Relaxed point defects in CoSi2 (Fm-3m)

Each is one defect in a periodic cell, named by the atoms that it adds and removes. Nearby atoms may have rearranged, and its site needn't be the most stable one. Unless it was free, the lattice is the bulk crystal's, which may come from another functional.

Pb in place of one Co atom (Co19PbSi40), relaxed in r2SCAN:
60
Lattice="-2.6575 5.315 7.9724 7.9724 5.315 2.6575 2.6575 5.315 -7.9724" pbc="T T T"
Si 4.187 6.846 -6.439
Si 1.335 4.001 -3.956
Si 1.335 6.629 -3.956
Si 6.597 9.3 -3.992
Si 3.98 6.644 -3.939
Si 9.096 9.099 -3.786
Co 2.654 5.315 -2.655
Co 5.315 7.972 -2.657
Co 7.952 10.63 -2.651
Si 1.533 9.099 -1.529
Si 6.649 6.644 -1.376
Si 1.329 4.02 -1.319
Si 3.989 3.993 -1.338
Si 1.329 6.61 -1.319
Si 3.989 6.637 -1.338
Si 4.033 9.3 -1.323
Si 6.634 9.308 -1.332
Si 6.634 11.952 -1.332
Pb 0 0 0
Co 2.673 2.674 0.001
Co 0 5.315 0
Co 5.308 5.315 -0.02
Co 2.673 7.955 0.001
Co 7.974 7.989 -0.016
Co 5.318 10.63 0.003
Co 7.974 13.27 -0.016
Si 6.443 6.846 1.124
Si 1.319 4.02 1.329
Si 3.956 4.001 1.335
Si 1.319 6.61 1.329
Si 3.956 6.629 1.335
Si 4.016 9.316 1.322
Si 6.654 9.335 1.329
Si 4.016 11.944 1.322
Si 6.654 11.925 1.329
Si 1.529 9.099 1.533
Co -0.001 2.674 2.673
Co 2.655 5.315 2.654
Co -0.001 7.955 2.673
Co 5.299 7.989 2.656
Co 2.664 10.63 2.678
Co 5.299 13.27 2.656
Si 1.338 3.993 3.989
Si 1.338 6.637 3.989
Si 3.939 6.644 3.98
Si 1.323 9.3 4.033
Si 3.983 9.308 3.996
Si 6.644 9.335 3.976
Si 6.644 11.925 3.976
Si 3.983 11.952 3.996
Si 6.439 6.846 4.187
Co 0.02 5.315 5.308
Co 2.657 7.972 5.315
Co 5.318 10.63 5.312
Si -1.124 6.846 6.443
Si 1.376 6.644 6.649
Si 3.992 9.3 6.597
Si 6.637 9.316 6.614
Si 6.637 11.944 6.614
Si 3.786 9.099 9.096

Pb in place of one Si atom (Co20PbSi39), relaxed in r2SCAN:
60
Lattice="-2.6575 5.315 7.9724 7.9724 5.315 2.6575 2.6575 5.315 -7.9724" pbc="T T T"
Pb 3.986 6.644 -6.644
Si 6.643 9.304 -3.984
Si 9.288 9.282 -3.977
Si 3.988 6.649 -3.886
Co 2.646 5.315 -2.668
Co 5.323 7.983 -2.655
Co 7.97 10.619 -2.649
Si 4.024 4.019 -1.375
Si 1.32 4.005 -1.341
Si 1.325 6.642 -1.335
Si 3.985 6.647 -1.326
Si 6.644 6.656 -1.329
Si 1.33 9.28 -1.342
Si 3.989 9.299 -1.328
Si 6.644 9.301 -1.329
Si 9.299 9.299 -1.33
Si 6.644 11.946 -1.329
Si 9.282 11.959 -1.319
Co 2.746 2.75 -0.087
Co 5.313 5.328 -0.018
Co 2.663 7.96 -0.012
Co 7.964 7.983 -0.003
Co 5.318 10.619 -0.008
Co 7.955 13.275 0.002
Si 3.999 4.007 1.33
Si 1.329 4.092 1.329
Si 1.329 6.644 1.329
Si 3.993 6.645 1.325
Si 6.634 6.644 1.309
Si 1.329 9.196 1.329
Si 3.999 9.282 1.32
Si 6.645 9.304 1.326
Si 4.086 11.953 1.327
Si 6.646 11.955 1.33
Co 5.325 7.972 2.646
Co -0.088 2.75 2.745
Co 2.669 5.327 2.663
Co -0.005 7.96 2.669
Co 2.745 10.537 2.746
Co 7.961 10.642 2.652
Co 5.305 13.287 2.669
Si 1.337 4.005 3.999
Si -1.327 6.647 3.984
Si 1.332 6.642 3.993
Si 3.984 6.64 3.985
Si 6.543 6.638 3.988
Si 1.327 9.28 3.999
Si 4.033 9.268 4.024
Si 6.63 9.322 3.984
Si 3.996 11.959 4.006
Si 6.637 11.96 3.99
Co 0.011 5.315 5.325
Co 2.675 7.96 5.313
Co 5.317 10.642 5.333
Si -1.331 6.649 6.543
Si 1.348 6.644 6.634
Si 3.986 9.301 6.644
Si 6.606 9.334 6.69
Si 3.94 9.268 9.264
Co 5.228 10.537 10.542
